Relaxed structures: Cr(110) on LiTaO3(10−10) (lithium niobate structure)

The metal film is strained to fit the substrate, and the learned potential PET-MAD placed it. DFT then relaxed the substrate's upper half and the film's two nearest planes, with the rest of the film rigid.

The substrate's slab alone (12 Li, 36 O and 12 Ta atoms), relaxed in r2SCAN+rVV10:
60
Lattice="-1.7823 4.7951 0 -12.9007 -4.7951 0 0 0 27.2781" pbc="T T F"
O -6.363 -1.895 5.5
O -14.288 -0.325 5.5
Li -4.537 -1.643 6.149
Li -12.741 0.679 6.149
O -10.917 -2.257 6.429
O -5.072 1.772 6.429
O -9.426 0.166 6.499
O -2.361 0.91 6.499
Ta -0.813 -0.091 6.781
Ta -8.908 1.935 6.781
Ta -10.369 -1.19 7.727
Ta -3.961 1.321 7.727
O -8.408 -1.944 7.792
O -2.968 3.173 7.793
O -12.737 -3.861 8.012
O -4.291 -0.567 7.999
O -11.852 0.025 8
O -7.499 1.798 8.011
Li -7.583 -0.162 8.21
Li -1.18 2.362 8.211
O -10.741 -2.365 9.244
O -5.011 1.967 9.244
O -9.138 0.026 9.415
O -2.234 1.204 9.415
Ta -11.43 -4.249 9.463
Li -8.635 -3.21 9.463
Ta -4.98 -1.851 9.463
Li -2.185 -0.812 9.463
O -13.529 -1.327 9.662
O -6.443 -0.639 9.662
Li -11.616 -1.554 10.657
Li -5.155 0.778 10.657
O -7.298 1.608 10.75
O -12.709 -3.59 10.751
O -3.984 -0.785 10.821
O -11.762 0.39 10.821
Ta -8.058 -0.265 10.881
Ta -1.608 2.131 10.88
O -8.451 -2.149 11.054
O -3.136 3.3 11.057
O -13.642 -1.358 12.33
O -6.546 -0.688 12.328
O -9.202 0.368 12.344
O -2.059 0.903 12.343
O -10.87 -2.368 12.431
O -5.111 1.885 12.43
Ta -9.126 -3.367 12.497
Ta -4.445 3.783 12.498
Li -0.189 0.134 13.126
Li -8.287 2.171 13.151
Ta -12.224 -1.636 13.456
Ta -5.661 0.45 13.457
O -8.372 -2.285 13.754
O -3.168 3.455 13.753
O -4.08 -0.511 13.858
O -11.651 0.122 13.858
Li -8.445 -0.425 14.071
Li -1.997 2.01 14.065
O -12.969 -2.911 14.514
O -7.064 0.931 14.507

The substrate's slab alone (12 Li, 36 O and 12 Ta atoms), relaxed in r2SCAN+rVV10:
60
Lattice="-1.7823 4.7951 0 -12.9007 -4.7951 0 0 0 27.2781" pbc="T T F"
O -6.363 -1.895 5.5
O -14.288 -0.325 5.5
Li -4.537 -1.643 6.149
Li -12.741 0.679 6.149
O -10.917 -2.257 6.429
O -5.072 1.772 6.429
O -9.426 0.166 6.499
O -2.361 0.91 6.499
Ta -0.813 -0.091 6.781
Ta -8.908 1.935 6.781
Ta -10.369 -1.19 7.727
Ta -3.961 1.321 7.727
O -8.408 -1.944 7.792
O -2.968 3.173 7.793
O -12.737 -3.861 8.012
O -4.291 -0.567 7.999
O -11.852 0.025 8
O -7.499 1.798 8.011
Li -7.583 -0.162 8.21
Li -1.18 2.362 8.211
O -10.741 -2.365 9.244
O -5.011 1.967 9.244
O -9.138 0.026 9.415
O -2.234 1.204 9.415
Ta -11.43 -4.249 9.463
Li -8.635 -3.21 9.463
Ta -4.98 -1.851 9.463
Li -2.185 -0.812 9.463
O -13.529 -1.327 9.662
O -6.443 -0.639 9.662
Li -11.674 -1.57 10.706
Li -5.192 0.761 10.702
O -12.727 -3.632 10.765
O -3.986 -0.806 10.825
O -11.777 0.404 10.825
O -7.34 1.631 10.765
Ta -8.08 -0.275 10.891
Ta -1.63 2.123 10.891
O -8.395 -2.165 11.079
O -3.101 3.35 11.079
O -13.569 -1.419 12.306
O -6.535 -0.599 12.304
Li -0.165 -0.029 12.294
O -9.207 0.374 12.329
O -2.063 0.898 12.33
Li -8.379 2.31 12.291
O -5.217 1.925 12.55
Ta -9.159 -3.37 12.561
O -10.934 -2.487 12.559
Ta -4.467 3.762 12.56
Ta -12.238 -1.608 13.565
Ta -5.648 0.413 13.561
O -8.404 -2.233 13.729
O -3.15 3.402 13.729
O -4.016 -0.463 13.916
O -11.562 0.115 13.915
Li -8.424 -0.396 14.187
Li -1.97 1.998 14.19
O -13.037 -2.606 14.806
O -6.907 0.662 14.797

The strained film alone (48 Cr atoms), relaxed in r2SCAN+rVV10:
48
Lattice="-1.7823 4.7951 0 -12.9007 -4.7951 0 0 0 27.2781" pbc="T T F"
Cr -11.636 -3.252 16.809
Cr -9.189 -3.252 16.809
Cr -12.527 -0.855 16.809
Cr -10.08 -0.855 16.809
Cr -7.633 -0.855 16.809
Cr -5.186 -0.855 16.809
Cr -2.738 -0.855 16.809
Cr -8.524 1.543 16.809
Cr -6.077 1.543 16.809
Cr -3.63 1.543 16.809
Cr -1.182 1.543 16.809
Cr -2.073 3.94 16.809
Cr -12.414 -4.451 18.912
Cr -13.305 -2.054 18.912
Cr -10.858 -2.054 18.912
Cr -8.411 -2.054 18.912
Cr -5.963 -2.054 18.912
Cr -11.749 0.344 18.912
Cr -9.302 0.344 18.912
Cr -6.855 0.344 18.912
Cr -4.407 0.344 18.912
Cr -1.96 0.344 18.912
Cr -5.299 2.742 18.912
Cr -2.851 2.741 18.912
Cr -11.636 -3.252 21.015
Cr -9.189 -3.253 21.015
Cr -12.527 -0.855 21.015
Cr -10.08 -0.855 21.015
Cr -7.633 -0.855 21.015
Cr -5.185 -0.855 21.015
Cr -2.738 -0.855 21.015
Cr -8.524 1.543 21.015
Cr -6.077 1.543 21.015
Cr -3.629 1.543 21.015
Cr -1.182 1.543 21.015
Cr -2.073 3.94 21.015
Cr -12.414 -4.451 23.097
Cr -13.305 -2.054 23.097
Cr -10.858 -2.054 23.097
Cr -8.411 -2.054 23.097
Cr -5.963 -2.054 23.097
Cr -11.749 0.344 23.097
Cr -9.302 0.344 23.097
Cr -6.854 0.344 23.097
Cr -4.407 0.344 23.097
Cr -1.96 0.344 23.097
Cr -5.298 2.741 23.097
Cr -2.851 2.741 23.097
